Relaxed surfaces of Ba4Ag2O (P21/m)

Miller indices refer to the conventional cell with roughly a = 7.9 Å, b = 8.1 Å, c = 9.4 Å, beta = 107.0°. A slab's termination, or an adsorbate's site, needn't be the most stable one. Unless it was free, the lattice is the bulk crystal's, which may come from another functional.

A (011) slab with H added as an adsorbate (8 Ag, 16 Ba, 1 H and 4 O atoms), relaxed in r2SCAN with the first 16 atoms held:
29
Lattice="7.7833 0 0 2.6951 11.9899 0 0 0 25.6699" pbc="T T F"
Ba 8.862 7.266 6.713
Ba 3.265 3.854 7.054
Ba 4.841 10.06 7.072
Ag 0.916 1.422 7.28
Ag 5.547 6.746 7.685
O 1.673 5.395 8.11
Ba 5.597 0.066 8.212
O 6.257 10.822 8.919
Ba 7.431 4.314 9.244
Ag 2.434 9.58 9.462
Ba 3.153 6.285 10.014
Ba 2.063 0.351 10.232
Ba 6.931 8.842 10.339
Ag 4.303 3.013 10.402
Ba 5.941 0.84 12.831
Ag 8.569 6.669 12.768
Ba 2.964 9.337 13.011
Ba 1.975 3.417 13.166
Ag 2.592 0.103 13.71
Ba 5.448 5.377 13.999
O 9.264 10.896 14.25
O 3.452 4.24 15.101
Ba 7.24 9.778 15.181
Ag 7.359 2.95 15.451
Ag 4.109 8.326 15.969
Ba 1.876 5.74 16.184
Ba 2.736 11.678 16.219
Ba 4.09 2.223 16.422
H 7.959 11.735 16.858

A (011) slab with H added as an adsorbate (8 Ag, 16 Ba, 1 H and 4 O atoms), relaxed in r2SCAN with the first 16 atoms held:
29
Lattice="7.7833 0 0 2.6951 11.9899 0 0 0 25.6699" pbc="T T F"
Ba 8.862 7.266 6.713
Ba 3.265 3.854 7.054
Ba 4.841 10.06 7.072
Ag 0.916 1.422 7.28
Ag 5.547 6.746 7.685
O 1.673 5.395 8.11
Ba 5.597 0.066 8.212
O 6.257 10.822 8.919
Ba 7.431 4.314 9.244
Ag 2.434 9.58 9.462
Ba 3.153 6.285 10.014
Ba 2.063 0.351 10.232
Ba 6.931 8.842 10.339
Ag 4.303 3.013 10.402
Ba 5.941 0.84 12.831
Ag 8.569 6.669 12.768
Ba 2.868 9.329 13.006
Ba 1.897 3.453 13.118
Ag 2.589 0.1 13.493
Ba 5.406 5.374 13.972
O 9.251 10.939 14.377
O 3.363 4.287 15.051
Ba 7.153 9.856 15.18
Ag 7.31 2.888 15.493
Ag 4.158 8.196 15.892
Ba 1.782 5.775 16.146
Ba 3.175 11.654 16.082
Ba 3.946 2.261 16.339
H 5.872 11.702 16.659

A (011) slab with H added as an adsorbate (8 Ag, 16 Ba, 1 H and 4 O atoms), relaxed in r2SCAN with the first 16 atoms held:
29
Lattice="7.7833 0 0 2.6951 11.9899 0 0 0 25.6699" pbc="T T F"
Ba 8.862 7.266 6.713
Ba 3.265 3.854 7.054
Ba 4.841 10.06 7.072
Ag 0.916 1.422 7.28
Ag 5.547 6.746 7.685
O 1.673 5.395 8.11
Ba 5.597 0.066 8.212
O 6.257 10.822 8.919
Ba 7.431 4.314 9.244
Ag 2.434 9.58 9.462
Ba 3.153 6.285 10.014
Ba 2.063 0.351 10.232
Ba 6.931 8.842 10.339
Ag 4.303 3.013 10.402
Ba 5.941 0.84 12.831
Ag 8.569 6.669 12.768
Ba 3.029 9.337 12.962
Ba 1.907 3.344 13.168
Ag 2.72 0.016 13.648
Ba 5.44 5.367 13.896
O 9.345 10.871 14.288
O 3.448 4.261 14.955
Ba 7.352 9.603 15.042
Ag 7.379 2.947 15.523
Ag 4.12 8.279 15.93
Ba 1.822 5.667 16.132
Ba 3.034 11.755 16.056
Ba 4.014 2.37 16.384
H 1.285 2.814 16.468

A (011) slab with CO added as an adsorbate (8 Ag, 16 Ba, 1 C and 5 O atoms), relaxed in r2SCAN with the first 16 atoms held:
30
Lattice="7.7833 0 0 2.6951 11.9899 0 0 0 25.6699" pbc="T T F"
Ba 8.862 7.266 6.713
Ba 3.265 3.854 7.054
Ba 4.841 10.06 7.072
Ag 0.916 1.422 7.28
Ag 5.547 6.746 7.685
O 1.673 5.395 8.11
Ba 5.597 0.066 8.212
O 6.257 10.822 8.919
Ba 7.431 4.314 9.244
Ag 2.434 9.58 9.462
Ba 3.153 6.285 10.014
Ba 2.063 0.351 10.232
Ba 6.931 8.842 10.339
Ag 4.303 3.013 10.402
Ba 5.941 0.84 12.831
Ag 8.569 6.669 12.768
Ba 3.018 9.358 13.013
Ba 1.947 3.4 13.138
Ag 2.652 0.06 13.707
Ba 5.409 5.326 13.979
O 9.283 10.885 14.282
O 3.393 4.244 15.033
Ba 7.321 9.598 15.02
Ag 7.261 2.917 15.476
Ag 4.071 8.255 15.984
Ba 1.742 5.624 16.22
Ba 2.968 11.809 16.168
Ba 3.897 2.31 16.472
C 0.997 2.508 17.004
O 1.648 3.359 17.646

A (011) slab (8 Ag, 16 Ba and 4 O atoms), relaxed in r2SCAN with the first 16 atoms held:
28
Lattice="7.7833 0 0 2.6951 11.9899 0 0 0 25.6699" pbc="T T F"
Ba 8.862 7.266 6.713
Ba 3.265 3.854 7.054
Ba 4.841 10.06 7.072
Ag 0.916 1.422 7.28
Ag 5.547 6.746 7.685
O 1.673 5.395 8.11
Ba 5.597 0.066 8.212
O 6.257 10.822 8.919
Ba 7.431 4.314 9.244
Ag 2.434 9.58 9.462
Ba 3.153 6.285 10.014
Ba 2.063 0.351 10.232
Ba 6.931 8.842 10.339
Ag 4.303 3.013 10.402
Ba 5.941 0.84 12.831
Ag 8.569 6.669 12.768
Ba 3.024 9.328 12.943
Ba 1.936 3.397 13.149
Ag 2.656 0.1 13.705
Ba 5.452 5.37 13.91
O 9.311 10.855 14.26
Ba 7.278 9.613 14.964
O 3.42 4.278 15.061
Ag 7.322 2.923 15.472
Ag 4.188 8.249 15.883
Ba 1.827 5.817 16.12
Ba 2.956 11.607 16.098
Ba 4.02 2.409 16.455

A (011) slab (8 Ag, 16 Ba and 4 O atoms), relaxed in HSE06+D4 with the first 16 atoms held:
28
Lattice="7.7833 0 0 2.6951 11.9899 0 0 0 25.6699" pbc="T T F"
Ba 8.862 7.266 6.713
Ba 3.265 3.854 7.054
Ba 4.841 10.06 7.072
Ag 0.916 1.422 7.28
Ag 5.547 6.746 7.685
O 1.673 5.395 8.11
Ba 5.597 0.066 8.212
O 6.257 10.822 8.919
Ba 7.431 4.314 9.244
Ag 2.434 9.58 9.462
Ba 3.153 6.285 10.014
Ba 2.063 0.351 10.232
Ba 6.931 8.842 10.339
Ag 4.303 3.013 10.402
Ba 5.941 0.84 12.831
Ag 8.569 6.669 12.768
Ba 3.035 9.346 12.939
Ba 1.917 3.409 13.142
Ag 2.613 0.099 13.7
Ba 5.381 5.358 13.91
O 9.3 10.853 14.248
Ba 7.291 9.601 14.929
O 3.393 4.295 15.079
Ag 7.335 2.955 15.513
Ag 4.162 8.289 15.946
Ba 1.798 5.813 16.13
Ba 2.877 11.602 16.108
Ba 3.946 2.399 16.437

A (011) slab with CO added as an adsorbate (8 Ag, 16 Ba, 1 C and 5 O atoms), relaxed in HSE06+D4 with the first 16 atoms held:
30
Lattice="7.7833 0 0 2.6951 11.9899 0 0 0 25.6699" pbc="T T F"
Ba 8.862 7.266 6.713
Ba 3.265 3.854 7.054
Ba 4.841 10.06 7.072
Ag 0.916 1.422 7.28
Ag 5.547 6.746 7.685
O 1.673 5.395 8.11
Ba 5.597 0.066 8.212
O 6.257 10.822 8.919
Ba 7.431 4.314 9.244
Ag 2.434 9.58 9.462
Ba 3.153 6.285 10.014
Ba 2.063 0.351 10.232
Ba 6.931 8.842 10.339
Ag 4.303 3.013 10.402
Ba 5.941 0.84 12.831
Ag 8.569 6.669 12.768
Ba 3.013 9.388 13.02
Ba 1.921 3.399 13.12
Ag 2.602 0.079 13.719
Ba 5.321 5.338 13.939
O 9.258 10.894 14.267
O 3.338 4.252 15.025
Ba 7.327 9.609 15.02
Ag 7.199 2.917 15.434
Ag 4.018 8.272 16.047
Ba 1.673 5.618 16.179
Ba 2.894 11.82 16.194
Ba 3.838 2.318 16.453
C 0.927 2.467 17.009
O 1.569 3.325 17.62
